Relaxed structures: amorphous SiO2/HfO2 with an oxide layer of 75% Ce and 25% Y

Each slab has the added oxide between SiO2 below and HfO2 above. Learned potentials melted, quenched and relaxed it. DFT then relaxed only its middle, for up to 12 steps.

A slab (Ce6Hf24O111Si24Y2), relaxed in r2SCAN:
167
Lattice="10.5 0 0 0 10.5 0 0 0 30" pbc="T T F"
O 7.487 4.775 5.49
O 4.785 4.361 5.599
O 6.222 2.207 5.762
O 9.976 4.324 5.924
O 2.153 3.563 5.959
Si 6.265 3.812 6.048
O 9.567 6.902 5.955
O 0.274 1.742 6.249
O 1.538 8.068 6.175
Si 8.825 5.439 6.253
O 9.984 9.557 6.344
O 6.051 10.086 6.322
O 8.296 1.01 6.416
Si 0.625 3.317 6.494
Si 3.409 4.463 6.482
O 2.889 5.972 6.504
O 4.306 8.141 6.579
Si 6.728 1.001 6.746
Si 10.488 8.053 6.693
Si 9.77 0.587 6.837
Si 2.859 7.511 6.944
Si 5.507 8.925 7.325
O 6.395 3.799 7.669
O 8.242 5.737 7.74
O 6.797 7.999 7.763
O 0.604 3.731 8.048
O 3.838 4.085 8.016
O 0.049 7.833 8.345
O 9.853 0.628 8.444
O 6.477 1.127 8.374
O 2.609 7.785 8.528
Si 7.15 6.618 8.557
O 4.895 9.647 8.644
O 1.921 1.584 8.662
Si 5.287 4.387 8.678
O 5.663 5.964 8.745
Si 1.364 2.992 9.334
Si 1.263 8.195 9.337
Si 0.695 0.722 9.355
Si 5.703 0.27 9.504
O 1.207 9.772 9.783
O 7.842 6.941 9.966
O 4.992 3.806 10.191
O 2.335 3.843 10.281
O 4.5 0.845 10.409
O 0.366 2.028 10.379
O 6.9 0.044 10.602
O 1.111 7.314 10.629
Si 3.698 3.785 11.218
O 7.536 4.713 11.329
Si 7.267 6.321 11.349
O 5.689 6.629 11.377
Si 7.242 0.758 12.027
Si 4.262 0.884 12.008
O 7.764 2.31 12.058
O 3.634 2.382 12.124
O 0.489 5.504 12.242
Si 0.905 7.053 12.197
O 3.747 4.826 12.435
O 8.016 6.864 12.645
Si 7.671 3.859 12.695
O 8.442 0.006 12.756
O 5.772 0.905 12.787
O 3.667 10.106 12.752
O 1.024 0.238 12.857
O 2.343 7.367 12.909
Y 10.126 1.739 12.96
O 10.455 8.092 12.984
Ce 4.565 7.021 13.085
O 9.229 3.875 13.241
O 5.961 8.626 13.416
Si 0.164 4.641 13.569
O 1.159 3.379 13.69
O 6.666 4.236 13.867
Ce 8.265 8.468 13.996
Ce 1.704 9.299 14.046
Ce 3.592 3.473 14.59
Hf 5.112 10.17 14.583
O 3.826 1.4 14.738
O 10.456 5.649 14.787
O 4.89 6.113 14.977
O 9.837 1.61 15.229
O 3.754 8.788 15.151
O 7.049 9.877 15.248
O 9.925 9.395 15.43
O 7.904 6.94 15.698
O 1.553 0.246 15.759
O 2.575 5.047 15.782
Hf 6.455 5.201 15.932
Si 10.467 0.292 16.032
O 5.315 3.51 16.192
O 8.272 4.403 16.489
O 5.146 0.411 16.552
O 2.359 2.724 16.571
Ce 9.825 6.355 16.674
O 1.485 7.37 16.652
O 7.559 1.622 16.905
Hf 9.197 2.7 16.909
Ce 3.5 7.169 16.936
Hf 3.206 0.87 17.006
Si 1.908 4.204 17.023
O 0.287 4.148 17.189
Hf 7.023 10.009 17.255
O 10.192 0.791 17.55
O 5.55 6.019 17.611
Hf 5.814 2.333 17.912
O 5.702 8.813 18.05
O 2.506 9.906 18.125
O 2.471 5.037 18.296
O 3.986 1.938 18.438
O 8.703 9.301 18.359
O 9.348 5.99 18.782
O 6.554 0.616 18.942
O 6.483 3.864 18.868
O 9.217 2.527 19.084
O 3.329 7.518 19.171
Hf 9.297 0.443 19.448
Hf 5.963 5.652 19.613
Hf 2.275 9.173 19.915
Hf 9.354 4.311 19.983
O 6.837 7.479 19.992
Hf 5.953 9.351 19.991
Hf 2.305 5.966 20.058
O 0.961 7.558 20.114
Y 9.083 7.812 20.21
O 0.431 10.27 20.355
O 4.199 5.36 20.545
O 0.644 4.869 20.583
O 4.101 9.907 20.559
O 7.889 9.996 20.648
O 7.727 5.149 20.652
O 2.394 3.625 22.222
O 5.896 3.621 22.221
O 9.391 3.623 22.219
O 2.398 8.874 22.226
O 5.892 8.873 22.22
O 9.393 8.872 22.223
O 2.394 0.902 22.418
O 5.892 0.901 22.419
O 9.393 0.899 22.417
O 5.894 6.15 22.414
O 2.394 6.152 22.417
O 9.394 6.151 22.417
Hf 0.643 5.04 22.704
Hf 4.144 5.038 22.703
Hf 7.643 5.038 22.703
Hf 0.643 10.289 22.707
Hf 4.143 10.287 22.708
Hf 7.641 10.288 22.705
Hf 2.393 2.375 23.807
Hf 5.893 2.375 23.807
Hf 9.392 2.376 23.804
Hf 2.395 7.623 23.809
Hf 5.894 7.624 23.805
Hf 9.394 7.624 23.808
O 0.643 1.23 24.232
O 4.141 1.228 24.233
O 7.643 1.229 24.229
O 0.64 3.671 24.178
O 4.144 3.67 24.179
O 7.643 3.672 24.181
O 0.645 6.479 24.231
O 4.145 6.477 24.23
O 7.644 6.479 24.229
O 0.642 8.92 24.182
O 4.147 8.919 24.185
O 7.641 8.921 24.179

A slab (Ce6Hf24O111Si24Y2), relaxed in r2SCAN:
167
Lattice="10.5 0 0 0 10.5 0 0 0 30" pbc="T T F"
O 8.751 1.072 5.418
O 0.899 1.515 5.534
O 9.747 3.645 5.625
O 7.981 8.925 5.695
O 6.188 0.344 5.895
O 3.649 1.097 5.949
O 9.071 6.394 5.902
Si 9.928 2.061 6.005
Si 7.746 10.481 6.135
O 7.373 4.471 6.274
Si 8.949 4.845 6.407
Si 2.13 1.106 6.533
Si 8.864 7.868 6.577
Si 5.07 1.144 6.748
O 10.311 8.581 6.656
O 5.533 2.681 6.914
O 1.906 10.106 7.109
Si 6.373 3.944 7.424
O 9.815 1.931 7.634
O 8.029 0.079 7.74
O 2.064 2.247 7.666
O 5.334 5.141 7.765
Si 0.784 9.171 7.793
O 9.45 4.824 7.964
O 8.181 7.773 8.061
O 4.922 0.519 8.248
O 1.421 7.861 8.478
Si 9.256 0.728 8.573
O 7.304 3.575 8.718
O 10.433 10.126 8.805
O 3.167 4.187 8.915
O 5.87 8.403 8.937
Si 4.35 5.271 9.034
Si 2.384 2.801 9.129
O 3.718 6.763 9.113
Si 8.343 4.792 9.247
Si 4.974 9.717 9.297
Si 7.283 7.701 9.369
O 7.337 6.076 9.512
Si 2.609 7.795 9.602
O 3.457 9.206 9.655
O 8.694 1.308 9.946
O 3.493 1.938 9.962
O 1.089 2.856 10.066
O 5.081 4.846 10.444
O 5.774 10.469 10.474
O 8.891 4.511 10.721
O 7.836 8.423 10.702
Ce 5.396 2 10.803
O 1.929 7.242 10.944
Si 8.771 1.448 11.559
Si 0.934 3.139 11.669
O 1.025 4.769 11.798
O 7.452 2.312 12.027
O 9.984 2.433 11.983
Si 4.855 4.962 12.088
O 8.858 10.448 12.147
Si 1.868 6.146 12.163
Si 8.007 9.035 12.221
O 3.468 5.737 12.387
O 4.518 0.806 12.503
O 4.716 3.397 12.511
O 1.931 2.498 12.727
O 6.269 5.419 12.745
Ce 8.266 4.44 12.822
O 6.573 9.489 12.843
O 8.664 7.948 13.181
O 1.082 6.8 13.362
O 4.087 8.898 13.445
Si 5.202 10.107 13.351
Y 3.559 2.191 13.943
O 9.393 3.464 14.272
Y 10.103 7.471 14.716
O 5.298 0.406 14.797
Si 4.028 8.202 14.901
O 3.355 6.773 15.048
O 8.397 5.628 15.301
O 0.577 9.222 15.399
O 4.064 3.987 15.545
O 5.548 8.318 15.481
O 0.598 5.785 15.912
O 3.219 9.271 15.905
Hf 9.842 4.226 16.021
O 3.27 1.657 16.254
Ce 6.797 6.754 16.471
Si 1.657 9.196 16.543
Si 4.197 2.916 16.725
Ce 2.611 5.62 16.661
O 1.195 3.483 16.812
Ce 5.054 10.402 16.919
O 5.582 2.2 17.157
O 8.531 7.699 17.154
O 1.702 7.747 17.321
O 4.901 6.416 17.356
O 9.002 3.353 17.562
O 1.568 10.435 17.572
O 5.994 8.915 18.086
Ce 1.656 1.957 18.226
O 3.683 3.516 18.184
O 3.776 0.904 18.901
O 6.844 1.034 19.044
O 10.183 1.269 19.04
O 6.953 6.51 19.036
O 6.782 3.666 19.149
O 3.109 6.185 19.054
O 10.426 6.241 19.054
Hf 8.827 7.552 19.141
O 3.346 8.751 19.076
O 10.41 8.86 19.129
Hf 8.452 2.372 19.186
Hf 4.931 7.485 19.183
Hf 5.204 2.381 19.357
Hf 1.578 7.706 19.414
O 1.538 3.866 20.133
O 8.336 9.042 20.41
O 8.82 3.815 20.545
Hf 6.873 5.104 20.53
Hf 10.412 10.373 20.526
Hf 3.202 4.913 20.591
Hf 10.42 4.997 20.62
Hf 3.379 10.208 20.556
Hf 6.816 10.248 20.627
O 4.863 3.826 20.716
O 5.206 9.056 20.687
O 1.657 1.058 20.88
O 5.104 6.329 20.932
O 1.638 9.092 20.895
O 8.593 1.079 21.047
O 8.627 6.328 21.002
O 5.119 1.148 21.059
O 1.593 6.34 21.095
O 3.355 5.211 22.68
O 6.856 5.212 22.678
O 10.363 5.218 22.683
O 3.357 10.463 22.675
O 6.861 10.461 22.676
O 10.355 10.468 22.677
O 3.358 2.489 22.872
O 6.86 2.488 22.871
O 10.358 2.496 22.869
O 3.358 7.737 22.874
O 6.86 7.738 22.872
O 10.36 7.744 22.871
Hf 1.606 1.377 23.158
Hf 5.108 1.375 23.159
Hf 8.61 1.376 23.161
Hf 1.608 6.625 23.166
Hf 5.108 6.624 23.163
Hf 8.61 6.627 23.162
Hf 3.357 3.96 24.263
Hf 6.859 3.96 24.261
Hf 10.359 3.962 24.263
Hf 3.359 9.211 24.26
Hf 6.86 9.211 24.261
Hf 10.359 9.214 24.262
O 1.607 0.006 24.63
O 5.108 0.004 24.632
O 8.607 0.004 24.636
O 1.609 5.255 24.642
O 5.107 5.253 24.636
O 8.606 5.254 24.633
O 1.606 2.812 24.687
O 5.109 2.812 24.686
O 8.61 2.812 24.689
O 1.609 8.065 24.69
O 5.109 8.063 24.686
O 8.61 8.063 24.689

A slab (Ce6Hf24O111Si24Y2), relaxed in r2SCAN:
167
Lattice="10.5 0 0 0 10.5 0 0 0 30" pbc="T T F"
O 8.5 3.417 5.169
O 6.526 1.433 5.687
Si 7.221 2.867 6.089
O 3.839 0.305 6.257
O 5.876 3.805 6.302
Si 9.366 3.855 6.559
Si 5.399 0.698 6.654
O 9.153 5.465 6.711
O 0.466 3.497 6.779
O 6.089 9.77 6.921
O 1.533 9.385 7.108
Si 2.679 0.043 7.405
O 8.234 2.994 7.441
O 3.312 3.668 7.402
O 7.688 7.738 7.499
O 1.906 1.447 7.637
Si 4.943 3.433 7.612
Si 1.785 3.06 7.704
O 5.182 1.82 7.844
Si 8.811 6.591 7.832
O 10.291 7.312 8.024
Si 6.584 8.789 8.089
Si 1.046 8.331 8.287
O 2.461 7.602 8.73
O 5.242 8.067 8.711
O 5.672 4.279 8.792
O 3.459 9.999 8.751
O 8.081 5.749 9.029
O 7.314 9.8 9.138
O 1.367 3.552 9.2
Si 3.756 8.474 9.283
O 0.505 9.265 9.501
Si 6.767 5.07 9.749
O 5.911 6.188 10.583
Si 7.511 9.511 10.715
Si 1.499 3.209 10.808
O 3.922 8.052 10.846
O 7.446 4.144 10.912
O 8.822 8.604 10.867
Si 10.378 8.979 10.926
O 1.761 1.635 11.097
Si 5.334 7.418 11.441
O 0.625 7.633 11.406
O 6.335 8.667 11.365
O 7.535 0.381 11.548
O 2.638 4.168 11.479
O 0.187 3.517 11.734
O 5.142 3.782 11.842
O 0.03 10.292 11.818
Si 1.36 0.596 12.304
Si 6.679 3.901 12.322
O 2.53 9.983 12.47
Si 3.739 3.868 12.639
Si 0.638 7.084 12.898
Si 6.885 0.81 12.95
O 7.057 2.435 12.966
O 10.273 5.713 12.994
O 5.052 7.219 13.015
O 5.277 0.458 13.115
O 3.445 2.364 13.184
Si 0.038 4.088 13.236
O 6.889 4.956 13.53
O 2.102 7.045 13.491
O 0.95 1.162 13.766
O 10.15 8.069 13.819
Ce 3.518 8.66 13.784
O 3.931 4.818 13.911
O 9.217 3.652 14.014
Si 4.368 1.43 14.098
O 7.563 0.312 14.306
O 1.26 4.102 14.31
O 3.398 0.472 14.987
Ce 8.809 6.017 15.018
O 5.273 2.223 15.191
Ce 5.366 5.71 15.206
Si 0.164 8.515 15.307
O 1.717 8.986 15.278
Ce 7.723 2.665 15.415
O 7.493 7.574 15.413
Hf 1.284 0.624 15.668
O 4.008 7.483 15.698
O 9.995 9.859 15.894
Si 1.247 4.02 15.968
O 7.678 4.772 16.128
O 0.035 7.201 16.211
Y 7.636 9.718 16.201
O 1.741 2.49 16.29
O 8.564 1.386 16.54
O 10.244 4.405 16.476
O 2.309 5.023 16.712
O 5.319 4.709 16.962
Y 4.094 1.499 17.074
Ce 2.379 7.242 17.141
O 5.817 10.493 17.163
O 2.378 0.1 17.274
Ce 9.309 4.808 18.646
O 7.418 6.073 18.668
O 0.968 6.186 18.69
O 3.401 8.402 18.691
O 7.7 8.83 18.738
O 3.941 3.211 18.782
O 7.44 3.492 18.783
O 3.948 5.939 18.827
O 0.431 0.818 18.945
O 0.665 3.56 18.936
O 0.53 8.793 18.937
O 7.719 0.807 19.003
Hf 5.798 4.818 19.003
O 4.118 0.529 19.113
Hf 2.36 4.695 19.244
Hf 2.17 10.133 19.248
Hf 6.033 10.204 19.192
Hf 9.354 10.142 19.433
O 9.347 6.34 20.316
Hf 7.538 7.391 20.271
Hf 7.596 2.281 20.444
Hf 0.611 7.391 20.418
Hf 3.99 7.359 20.41
Hf 4.084 2.099 20.507
Hf 0.516 2.219 20.463
O 5.786 6.292 20.524
O 2.258 1.078 20.692
O 5.901 1.09 20.704
O 5.746 8.792 20.675
O 5.744 3.608 20.794
O 9.28 3.587 20.793
O 2.31 6.206 20.759
O 9.321 1.05 20.878
O 2.365 3.558 20.912
O 2.303 8.808 20.914
O 9.271 8.79 20.911
O 0.548 2.44 22.545
O 4.045 2.432 22.547
O 7.542 2.436 22.549
O 0.546 7.689 22.546
O 4.047 7.684 22.538
O 7.546 7.688 22.542
O 0.545 4.967 22.743
O 4.046 4.958 22.734
O 7.548 4.963 22.737
O 0.548 10.216 22.732
O 4.048 10.211 22.74
O 7.548 10.215 22.735
Hf 2.293 3.848 23.029
Hf 5.796 3.843 23.028
Hf 9.297 3.85 23.03
Hf 2.297 9.098 23.024
Hf 5.798 9.097 23.024
Hf 9.298 9.099 23.025
Hf 0.548 1.183 24.127
Hf 4.047 1.181 24.131
Hf 7.548 1.181 24.13
Hf 0.547 6.437 24.131
Hf 4.048 6.431 24.122
Hf 7.547 6.434 24.125
O 2.293 2.475 24.503
O 5.792 2.476 24.507
O 9.299 2.475 24.5
O 5.797 5.285 24.548
O 2.299 7.727 24.497
O 5.796 7.726 24.496
O 9.296 7.728 24.498
O 2.295 0.033 24.553
O 5.8 0.034 24.552
O 9.298 0.033 24.553
O 2.299 5.286 24.554
O 9.294 5.287 24.559

A slab (Ce6Hf24O111Si24Y2), relaxed in r2SCAN:
167
Lattice="10.5 0 0 0 10.5 0 0 0 29" pbc="T T F"
O 8.848 3.365 5.04
O 1.021 2.878 5.06
O 9.662 0.844 5.19
O 3.728 3.622 5.225
O 1.872 5.429 5.247
O 8.934 8.699 5.187
O 8.555 5.945 5.269
O 5.6 1.878 5.528
O 6.349 4.383 5.521
Si 10.038 2.383 5.58
Si 2.183 3.877 5.655
Si 7.954 4.515 5.786
O 3.03 7.819 5.874
Si 8.817 10.15 5.922
Si 5.149 3.364 5.973
Si 9.135 7.288 5.988
O 4.617 9.996 6.042
O 7.244 10.468 6.039
Si 1.817 6.752 6.202
O 0.26 7.228 6.166
Si 5.798 0.552 6.418
Si 4.233 8.568 6.709
O 5.679 7.827 6.904
O 10.024 2.492 7.207
O 2.139 3.711 7.276
O 8.223 7.359 7.347
O 8.171 4.303 7.401
O 9.385 9.998 7.423
O 4.959 3.397 7.601
O 2.187 6.271 7.713
O 5.723 0.973 8
Si 9.48 3.697 8.149
Si 6.803 7.678 8.073
O 3.749 8.803 8.223
O 1.15 9.013 8.22
O 0.044 4.913 8.252
Si 1.66 4.864 8.308
O 6.902 9.169 8.734
Si 10.202 9.527 8.704
Si 5.403 2.37 8.791
Si 2.473 8.963 9.151
O 6.583 6.702 9.373
O 0.031 0.397 9.505
O 6.744 2.763 9.624
O 9.237 2.989 9.576
O 1.446 2.525 9.807
O 9.245 8.753 9.756
O 2.599 10.434 9.819
O 4.266 2.401 9.937
O 2.199 5.079 9.852
Si 1.384 0.96 10.124
Si 7.77 9.436 10.074
O 2.223 7.782 10.205
O 7.902 0.526 10.369
Si 8.048 2.156 10.383
Si 1.854 6.365 10.873
Si 6.82 6.899 11.014
O 0.32 5.937 11.218
O 7.094 8.522 11.244
Si 4.09 2.626 11.547
Ce 0.674 3.541 11.604
O 8.133 6.112 11.603
O 1.233 0.955 11.762
O 8.373 2.715 11.85
O 5.659 6.201 11.901
O 2.819 3.551 12.002
O 3.855 1.144 12.18
O 5.298 3.361 12.278
O 2.537 6.406 12.327
Y 7.148 4.372 12.599
Si 2.465 0.6 12.817
Ce 9.878 6.511 13.247
O 2.658 9.572 13.214
O 0.18 8.332 13.439
O 0.312 4.354 13.458
Ce 4.021 5.353 13.478
O 2.024 1.547 14.025
O 8.394 5.067 14.377
O 5.914 4.744 14.55
O 3.834 7.203 14.831
Ce 1.902 8.373 14.797
O 2.771 4.518 14.951
O 0.613 6.457 15.163
Si 7.231 4.828 15.531
Si 1.653 1.467 15.614
Hf 0.985 4.484 15.584
O 6.514 9.971 15.721
O 0.468 2.55 15.828
O 1.415 10.363 15.909
Ce 5.29 0.994 16.136
Y 5.463 8.034 16.139
O 4.008 9.775 16.237
O 3.002 2.124 16.304
O 7.389 3.372 16.258
O 7.142 6.244 16.359
O 1.497 4.673 17.634
O 6.675 1.095 17.942
O 1.486 7.913 17.913
O 9.22 4.68 18.016
O 4.112 7.737 17.984
O 6.655 8.235 18.051
O 9.156 8.174 18.131
Ce 2.614 9.858 18.085
O 9.158 1.105 18.171
O 1.482 1.219 18.187
O 4.149 1.208 18.177
O 3.963 4.607 18.201
Hf 2.741 2.871 18.346
Hf 7.888 2.933 18.274
O 6.753 4.654 18.35
Hf 7.828 6.402 18.401
Hf 2.689 6.278 18.467
Hf 7.96 9.892 18.481
Hf 0.054 1.167 19.62
Hf 10.472 4.618 19.594
Hf 0.059 8.065 19.574
Hf 5.383 1.115 19.737
O 1.216 3.029 19.745
Hf 5.32 4.603 19.712
Hf 5.287 8.136 19.675
O 1.093 9.806 19.738
O 6.485 2.798 19.846
O 1.193 6.279 19.825
O 6.422 6.463 19.908
O 6.502 9.89 19.907
O 9.171 2.925 20.036
O 3.938 9.791 20.041
O 3.922 2.842 20.106
O 3.879 6.375 20.137
O 9.149 6.362 20.062
O 9.144 9.87 20.107
O 5.044 1.12 21.779
O 10.291 1.117 21.759
O 5.042 4.618 21.778
O 10.292 4.612 21.763
O 5.045 8.114 21.777
O 10.292 8.117 21.761
O 2.516 1.116 21.966
O 7.763 1.113 21.963
O 2.518 4.612 21.969
O 7.763 4.614 21.956
O 2.519 8.117 21.968
O 7.764 8.113 21.953
Hf 8.881 2.864 22.241
Hf 8.882 6.364 22.241
Hf 8.88 9.863 22.24
Hf 3.634 2.864 22.264
Hf 3.635 6.365 22.262
Hf 3.632 9.867 22.261
Hf 1.04 1.113 23.349
Hf 1.043 8.114 23.349
Hf 6.299 1.112 23.36
Hf 1.044 4.611 23.351
Hf 6.299 4.613 23.358
Hf 6.301 8.111 23.356
O 5.005 2.868 23.738
O 10.249 2.863 23.716
O 5.003 6.365 23.737
O 10.25 6.365 23.715
O 5.003 9.867 23.733
O 10.247 9.869 23.715
O 2.191 2.861 23.785
O 7.447 2.865 23.774
O 2.19 6.364 23.778
O 7.448 6.364 23.772
O 2.189 9.864 23.782
O 7.447 9.858 23.774

A slab (Ce6Hf24O111Si24Y2), relaxed in r2SCAN:
167
Lattice="10.5 0 0 0 10.5 0 0 0 30" pbc="T T F"
O 0.058 4.29 5.433
O 0.013 8.662 5.425
O 9.067 2.102 5.542
O 8.322 10.027 5.504
O 1.52 6.485 5.676
O 8.272 7.332 5.699
O 6.614 1.457 5.823
O 2.605 4.09 5.798
O 2.578 8.879 5.765
O 8.034 4.657 5.895
Si 9.26 3.594 6.102
Si 9.034 8.709 6.074
Si 8.101 0.973 6.178
Si 1.323 4.971 6.173
Si 1.286 8.006 6.153
O 4.821 10.1 6.188
O 4.25 2.17 6.282
O 4.728 7.453 6.319
O 4.949 4.838 6.621
Si 3.943 8.838 6.615
Si 5.319 1.043 6.678
Si 3.852 3.66 6.71
Si 8.076 6.075 6.702
Si 5.199 6.271 7.325
O 6.773 6.34 7.586
O 9.481 3.463 7.719
O 9.126 8.83 7.699
O 8.233 0.871 7.801
O 1.112 4.947 7.801
O 9.29 6.03 7.784
O 1.049 8.034 7.766
O 3.565 8.89 8.194
O 5.707 0.946 8.268
O 3.523 3.583 8.271
Si 10.117 4.784 8.423
Si 10.39 8.672 8.702
O 4.507 6.543 8.772
O 0.318 10.203 8.934
Si 7.152 0.854 9.02
O 1.491 1.993 9.047
Si 4.039 7.988 9.46
Si 2.636 3.086 9.574
Si 0.722 0.873 9.908
O 7.327 2.202 10.03
O 9.943 4.705 10
O 9.995 7.933 10.058
O 5.315 8.65 10.174
O 7.827 10.401 10.16
O 1.998 4.353 10.313
Ce 5.861 4.547 10.351
O 2.868 7.65 10.534
O 9.916 1.598 10.578
O 3.72 2.531 10.724
O 7.165 5.719 10.659
Si 8.394 1.265 10.946
O 1.649 0.312 11.068
Hf 9.144 8.102 11.83
Si 5.658 8.776 11.815
Ce 0.536 4.719 11.861
O 4.57 4.576 11.955
O 7.214 8.403 12.025
Si 3.054 7.659 12.174
Si 3.725 3.209 12.301
O 5.148 10.21 12.3
O 4.647 7.597 12.442
O 8.131 1.19 12.487
O 9.584 6.342 12.514
O 10.352 9.533 12.484
Si 1.338 10.186 12.548
O 2.201 3.41 12.797
O 2.502 9.052 12.78
O 2.106 6.527 12.869
O 9.573 3.298 13.226
O 4.597 2.449 13.454
O 1.782 0.796 13.592
Si 8.764 1.99 13.758
Ce 4.135 0.192 14.21
O 6.941 4.699 14.304
O 0.741 5.012 14.415
Si 1.498 6.473 14.492
Ce 8.747 5.622 14.625
O 9.799 1.212 14.718
O 7.504 2.122 14.736
Y 1.062 2.637 14.732
O 5.69 9.405 14.715
O 0.391 7.583 14.787
Hf 5.83 3.294 15.231
O 8.105 7.593 15.185
O 2.724 6.531 15.507
O 4.326 4.344 15.788
O 3.02 9.619 15.76
O 5.124 1.4 16.001
O 2.287 1.6 16.084
Hf 6.62 8.553 16.114
O 9.471 5.914 16.613
Si 2.193 0.118 16.694
O 10.226 3.042 16.708
Y 9.968 8.181 16.712
Ce 8.633 1.551 16.79
O 8.185 9.762 16.841
O 6.92 3.418 16.99
Hf 3.827 5.782 16.972
O 5.639 6.933 17.024
O 0.69 10.185 17.18
O 5.55 9.361 17.73
Hf 4.959 0.86 17.892
O 0.941 7.004 17.947
O 2.386 4.539 17.953
Ce 0.15 4.851 17.985
O 2.88 0.262 18.207
O 6.941 1.047 18.316
O 4.784 4.876 18.688
O 3.541 7.291 18.666
O 9.528 0.818 18.818
Hf 6.71 4.182 18.823
O 8.675 4.753 18.934
O 8.655 8.126 18.896
Hf 5.427 7.688 19.003
Hf 0.948 0.562 19.206
O 4.485 2.291 19.169
Hf 7.931 10.023 19.233
Hf 3.332 3.872 19.649
O 6.674 6.216 19.572
Hf 1.86 7.279 19.741
O 1.713 2.375 19.989
O 1.132 9.23 19.963
O 6.197 9.256 20.077
O 0.094 6.211 20.243
Hf 8.613 6.456 20.153
O 6.827 2.943 20.307
O 2.412 5.448 20.64
O 8.088 0.015 21.217
O 0.14 0.584 21.362
O 2.918 8.173 21.427
O 10.32 3.859 21.653
O 8.01 4.924 21.652
O 8.182 7.755 21.708
O 4.593 4.138 21.768
O 5.497 7.512 21.849
Hf 1.101 2.307 22.014
Hf 6.085 2.619 22.035
Hf 1.386 9.462 22.049
Hf 6.527 9.358 22.117
O 5.39 0.698 22.19
Hf 0.992 5.569 22.271
O 0.534 7.537 22.386
O 2.413 0.857 22.541
Hf 6.664 6.041 22.797
Hf 9.084 0.543 22.96
O 2.029 3.764 23.02
O 7.718 2.038 23.081
Hf 8.873 3.851 23.177
Hf 3.872 7.678 23.252
Hf 9.257 7.821 23.418
O 6.595 4.114 23.483
O 2.576 6.091 23.478
Hf 3.999 0.448 23.623
O 10.18 2.231 23.602
Hf 3.883 4.351 23.583
O 7.907 9.499 23.625
O 10.405 9.593 23.57
O 9.956 5.511 23.663
O 5.191 9.259 23.743
O 2.677 9.24 23.782
O 4.961 6.064 24.016
O 4.33 2.398 24.097
O 7.723 6.799 24.19
